Relaxed crystal structures

MgCd4Se5 (I-4), relaxed in HSEsol:
{"group": "I-4", "cell": {"a": 9.544, "c": 6.038}, "sites": [["Mg", "2a", 0, 0, 0], ["Cd", "8g", 0.1004, 0.2988, 0.5007], ["Se", "2c", 0, 0.5, 0.25], ["Se", "8g", 0.0977, 0.8037, 0.7556]]}

Mg5Cd24SnSe30 (C2), relaxed in HSEsol:
{"group": "C2", "cell": {"a": 13.552, "b": 18.178, "c": 13.555, "beta": 90.04}, "sites": [["Sn", "2a", 0, -0.0001, 0], ["Mg", "2a", 0, 0.3333, 0], ["Mg", "2a", 0, 0.6677, 0], ["Mg", "2b", 0, 0.1669, 0.5], ["Mg", "2b", 0, 0.4999, 0.5], ["Mg", "2b", 0, 0.8327, 0.5], ["Cd", "4c", 0.2032, 0.1701, 0.8981], ["Cd", "4c", 0.1926, 0.5005, 0.9009], ["Cd", "4c", 0.2033, 0.8308, 0.8982], ["Cd", "4c", 0.1997, 0.3344, 0.404], ["Cd", "4c", 0.2009, 0.6657, 0.4032], ["Cd", "4c", 0.2008, 0.0005, 0.396], ["Cd", "4c", 0.1003, 0.8316, 0.204], ["Cd", "4c", 0.0992, 0.1684, 0.2033], ["Cd", "4c", 0.102, 0.4997, 0.2013], ["Cd", "4c", 0.1012, 1, 0.6914], ["Cd", "4c", 0.0983, 0.3334, 0.7], ["Cd", "4c", 0.0982, 0.6665, 0.6995], ["Se", "4c", 0.9448, 0.9114, 0.1637], ["Se", "4c", 0.9507, 0.2519, 0.147], ["Se", "4c", 0.9556, 0.5861, 0.1482], ["Se", "4c", 0.9508, 0.0851, 0.6465], ["Se", "4c", 0.9501, 0.4185, 0.6466], ["Se", "4c", 0.9492, 0.7498, 0.6444], ["Se", "4c", 0.1625, 0.09, 0.0538], ["Se", "4c", 0.1466, 0.4146, 0.0505], ["Se", "4c", 0.145, 0.751, 0.0495], ["Se", "4c", 0.1463, 0.2482, 0.5507], ["Se", "4c", 0.147, 0.5807, 0.5507], ["Se", "4c", 0.1483, 0.9147, 0.5427], ["Se", "4c", 0.2484, 0.0839, 0.7487], ["Se", "4c", 0.2483, 0.4165, 0.753], ["Se", "4c", 0.2501, 0.75, 0.7449]]}

Mg5Cd24GeSe30 (C2), relaxed in HSEsol:
{"group": "C2", "cell": {"a": 13.524, "b": 18.141, "c": 13.526, "beta": 90.02}, "sites": [["Ge", "2a", 0, 0, 0], ["Mg", "2a", 0, 0.3333, 0], ["Mg", "2a", 0, 0.6672, 0], ["Mg", "2b", 0, 0.1667, 0.5], ["Mg", "2b", 0, 0.4999, 0.5], ["Mg", "2b", 0, 0.8329, 0.5], ["Cd", "4c", 0.2014, 0.1685, 0.8993], ["Cd", "4c", 0.196, 0.5004, 0.901], ["Cd", "4c", 0.2013, 0.8322, 0.8995], ["Cd", "4c", 0.1997, 0.3339, 0.4024], ["Cd", "4c", 0.2002, 0.6662, 0.4021], ["Cd", "4c", 0.2003, 0.0003, 0.3983], ["Cd", "4c", 0.0998, 0.8323, 0.2017], ["Cd", "4c", 0.0993, 0.1673, 0.2015], ["Cd", "4c", 0.1006, 0.4998, 0.2005], ["Cd", "4c", 0.1002, 0.9997, 0.6954], ["Cd", "4c", 0.0987, 0.3332, 0.6998], ["Cd", "4c", 0.0986, 0.6665, 0.6995], ["Se", "4c", 0.948, 0.9153, 0.1548], ["Se", "4c", 0.9508, 0.2518, 0.147], ["Se", "4c", 0.9532, 0.5857, 0.1477], ["Se", "4c", 0.9507, 0.085, 0.6468], ["Se", "4c", 0.9504, 0.4185, 0.6469], ["Se", "4c", 0.9498, 0.7508, 0.6458], ["Se", "4c", 0.1542, 0.0853, 0.0513], ["Se", "4c", 0.1469, 0.4147, 0.05], ["Se", "4c", 0.1461, 0.7495, 0.0493], ["Se", "4c", 0.1466, 0.2481, 0.5501], ["Se", "4c", 0.147, 0.5811, 0.5501], ["Se", "4c", 0.1477, 0.9147, 0.5459], ["Se", "4c", 0.2492, 0.0835, 0.7493], ["Se", "4c", 0.2491, 0.4166, 0.7516], ["Se", "4c", 0.25, 0.75, 0.7474]]}

Mg5Cd24SiSe30 (C2), relaxed in HSEsol:
{"group": "C2", "cell": {"a": 13.517, "b": 18.127, "c": 13.518, "beta": 90.02}, "sites": [["Si", "2a", 0, 0.0001, 0], ["Mg", "2a", 0, 0.3334, 0], ["Mg", "2a", 0, 0.6672, 0], ["Mg", "2b", 0, 0.1666, 0.5], ["Mg", "2b", 0, 0.4999, 0.5], ["Mg", "2b", 0, 0.8329, 0.5], ["Cd", "4c", 0.201, 0.1681, 0.9], ["Cd", "4c", 0.1972, 0.5005, 0.9011], ["Cd", "4c", 0.2007, 0.8327, 0.8995], ["Cd", "4c", 0.1995, 0.3337, 0.4022], ["Cd", "4c", 0.2001, 0.6663, 0.4016], ["Cd", "4c", 0.2, 0.0001, 0.3989], ["Cd", "4c", 0.0993, 0.8327, 0.201], ["Cd", "4c", 0.0993, 0.1671, 0.2008], ["Cd", "4c", 0.1001, 0.4999, 0.2002], ["Cd", "4c", 0.0999, 0.9996, 0.6966], ["Cd", "4c", 0.0989, 0.3332, 0.7], ["Cd", "4c", 0.0988, 0.6664, 0.6994], ["Se", "4c", 0.9492, 0.9173, 0.1511], ["Se", "4c", 0.9508, 0.2518, 0.1468], ["Se", "4c", 0.9524, 0.5856, 0.1474], ["Se", "4c", 0.9507, 0.085, 0.647], ["Se", "4c", 0.9505, 0.4185, 0.647], ["Se", "4c", 0.95, 0.751, 0.6462], ["Se", "4c", 0.1505, 0.0834, 0.0501], ["Se", "4c", 0.147, 0.4148, 0.0499], ["Se", "4c", 0.1463, 0.7494, 0.0492], ["Se", "4c", 0.1467, 0.248, 0.5501], ["Se", "4c", 0.1471, 0.5811, 0.5497], ["Se", "4c", 0.1476, 0.9146, 0.5467], ["Se", "4c", 0.2493, 0.0835, 0.7497], ["Se", "4c", 0.2494, 0.4167, 0.7514], ["Se", "4c", 0.25, 0.75, 0.7479]]}

Mg6Cd23SnSe30 (P1), relaxed in HSEsol:
{"group": "P1", "cell": {"a": 11.332, "b": 11.331, "c": 13.524, "alpha": 89.95, "beta": 90.03, "gamma": 106.53}, "sites": [["Sn", "1a", -0.0017, 0.0035, -0.0017], ["Cd", "1a", 0.6671, 0.3335, -0.0003], ["Cd", "1a", 0.333, 0.6681, -0.0003], ["Cd", "1a", 0.8335, 0.1669, 0.4999], ["Cd", "1a", 0.5002, 0.5002, 0.4997], ["Cd", "1a", 0.1669, 0.8334, 0.4995], ["Se", "1a", 0.1484, 0.9659, 0.8395], ["Se", "1a", 0.0342, 0.8591, 0.1599], ["Se", "1a", 0.8052, 0.3, 0.8517], ["Se", "1a", 0.7008, 0.1995, 0.1503], ["Se", "1a", 0.4653, 0.6294, 0.8498], ["Se", "1a", 0.3708, 0.5386, 0.1516], ["Se", "1a", 0.9715, 0.1344, 0.3515], ["Se", "1a", 0.8672, 0.0327, 0.6504], ["Se", "1a", 0.6385, 0.4677, 0.3517], ["Se", "1a", 0.5329, 0.3656, 0.6502], ["Se", "1a", 0.3071, 0.8008, 0.3531], ["Se", "1a", 0.2, 0.6968, 0.648], ["Se", "1a", 0.7436, 0.9198, 0.9459], ["Se", "1a", 0.0733, 0.2582, 0.0525], ["Se", "1a", 0.4331, 0.2614, 0.9492], ["Se", "1a", 0.7322, 0.5681, 0.0483], ["Se", "1a", 0.0988, 0.6001, 0.9495], ["Se", "1a", 0.3945, 0.9027, 0.0479], ["Se", "1a", 0.6, 0.0955, 0.4488], ["Se", "1a", 0.8981, 0.4011, 0.5487], ["Se", "1a", 0.2665, 0.4281, 0.4488], ["Se", "1a", 0.5657, 0.7346, 0.5485], ["Se", "1a", 0.9316, 0.7615, 0.4539], ["Se", "1a", 0.233, 0.0694, 0.5428], ["Se", "1a", 0.6654, 0.8361, 0.2544], ["Se", "1a", 0.1617, 0.3325, 0.7526], ["Se", "1a", 0.3328, 0.169, 0.2516], ["Se", "1a", 0.8294, 0.6656, 0.7552], ["Se", "1a", -0.0024, 0.5026, 0.2576], ["Se", "1a", 0.498, 0.0008, 0.749], ["Cd", "1a", 0.6266, 0.9648, 0.1019], ["Mg", "1a", 0.0344, 0.3733, 0.8994], ["Cd", "1a", 0.3061, 0.3057, 0.1006], ["Mg", "1a", 0.6922, 0.6929, 0.8996], ["Cd", "1a", 0.9655, 0.6283, 0.1017], ["Mg", "1a", 0.3719, 0.0334, 0.8978], ["Cd", "1a", 0.4652, 0.1326, 0.5973], ["Mg", "1a", 0.8659, 0.5342, 0.4033], ["Cd", "1a", 0.1325, 0.4633, 0.5984], ["Mg", "1a", 0.5348, 0.8665, 0.402], ["Cd", "1a", 0.7979, 0.7979, 0.6031], ["Mg", "1a", 0.2008, 0.2011, 0.3973], ["Cd", "1a", 0.0661, 0.7313, 0.7974], ["Cd", "1a", 0.2691, 0.9338, 0.2041], ["Cd", "1a", 0.731, 0.0668, 0.7987], ["Cd", "1a", 0.9336, 0.2706, 0.2041], ["Cd", "1a", 0.3962, 0.396, 0.7998], ["Cd", "1a", 0.6041, 0.6029, 0.2022], ["Cd", "1a", 0.8986, 0.8992, 0.3061], ["Cd", "1a", 0.1026, 0.1011, 0.6954], ["Cd", "1a", 0.5672, 0.2338, 0.3008], ["Cd", "1a", 0.7668, 0.4324, 0.7016], ["Cd", "1a", 0.2335, 0.5674, 0.3013], ["Cd", "1a", 0.4331, 0.7662, 0.7007]]}

Mg5Cd24SnSe30 (P1), relaxed in HSEsol:
{"group": "P1", "cell": {"a": 11.346, "b": 11.337, "c": 13.536, "alpha": 89.94, "beta": 90.05, "gamma": 106.54}, "sites": [["Sn", "1a", -0.0019, 0.0021, -0.0029], ["Cd", "1a", 0.667, 0.3334, 0.0004], ["Cd", "1a", 0.3326, 0.6681, -0.0009], ["Cd", "1a", 0.8332, 0.1656, 0.5003], ["Cd", "1a", 0.4992, 0.5003, 0.5005], ["Cd", "1a", 0.1685, 0.8345, 0.4996], ["Se", "1a", 0.1496, 0.9657, 0.8387], ["Se", "1a", 0.0336, 0.8594, 0.1597], ["Se", "1a", 0.8052, 0.2998, 0.8528], ["Se", "1a", 0.7004, 0.1991, 0.1508], ["Se", "1a", 0.4652, 0.6294, 0.8496], ["Se", "1a", 0.3704, 0.5382, 0.1507], ["Se", "1a", 0.9713, 0.135, 0.3516], ["Se", "1a", 0.8675, 0.0329, 0.6514], ["Se", "1a", 0.6334, 0.4663, 0.3506], ["Se", "1a", 0.5332, 0.366, 0.6505], ["Se", "1a", 0.3073, 0.8008, 0.3529], ["Se", "1a", 0.2005, 0.6969, 0.6476], ["Se", "1a", 0.7428, 0.9197, 0.9464], ["Se", "1a", 0.073, 0.2557, 0.0518], ["Se", "1a", 0.4334, 0.2612, 0.9495], ["Se", "1a", 0.7321, 0.5682, 0.0481], ["Se", "1a", 0.0988, 0.5998, 0.9485], ["Se", "1a", 0.3939, 0.9025, 0.0479], ["Se", "1a", 0.6, 0.0953, 0.449], ["Se", "1a", 0.8986, 0.3986, 0.5521], ["Se", "1a", 0.2659, 0.4282, 0.4488], ["Se", "1a", 0.5658, 0.7347, 0.5487], ["Se", "1a", 0.9331, 0.7668, 0.4552], ["Se", "1a", 0.2338, 0.0705, 0.5429], ["Se", "1a", 0.665, 0.8359, 0.2544], ["Se", "1a", 0.1624, 0.3323, 0.7531], ["Se", "1a", 0.3319, 0.1683, 0.2515], ["Se", "1a", 0.8295, 0.6658, 0.7556], ["Se", "1a", 0.0003, 0.5018, 0.2539], ["Se", "1a", 0.4985, 0.001, 0.7489], ["Cd", "1a", 0.6258, 0.9645, 0.1021], ["Mg", "1a", 0.0345, 0.3726, 0.8996], ["Cd", "1a", 0.3058, 0.305, 0.1004], ["Mg", "1a", 0.6919, 0.6932, 0.8996], ["Cd", "1a", 0.9655, 0.6291, 0.1003], ["Mg", "1a", 0.3725, 0.0334, 0.8977], ["Cd", "1a", 0.4657, 0.1332, 0.5976], ["Cd", "1a", 0.8659, 0.5345, 0.4031], ["Cd", "1a", 0.1334, 0.4631, 0.5991], ["Mg", "1a", 0.5348, 0.8664, 0.4021], ["Cd", "1a", 0.7975, 0.7983, 0.6042], ["Mg", "1a", 0.2006, 0.2013, 0.3972], ["Cd", "1a", 0.0664, 0.7313, 0.7966], ["Cd", "1a", 0.2683, 0.9333, 0.2039], ["Cd", "1a", 0.7311, 0.067, 0.7993], ["Cd", "1a", 0.9335, 0.2691, 0.2032], ["Cd", "1a", 0.3966, 0.3959, 0.8002], ["Cd", "1a", 0.6034, 0.6033, 0.2012], ["Cd", "1a", 0.8982, 0.9002, 0.3055], ["Cd", "1a", 0.1031, 0.1012, 0.6954], ["Cd", "1a", 0.5661, 0.2324, 0.3007], ["Cd", "1a", 0.7663, 0.4324, 0.703], ["Cd", "1a", 0.2348, 0.5676, 0.301], ["Cd", "1a", 0.4332, 0.7664, 0.7007]]}
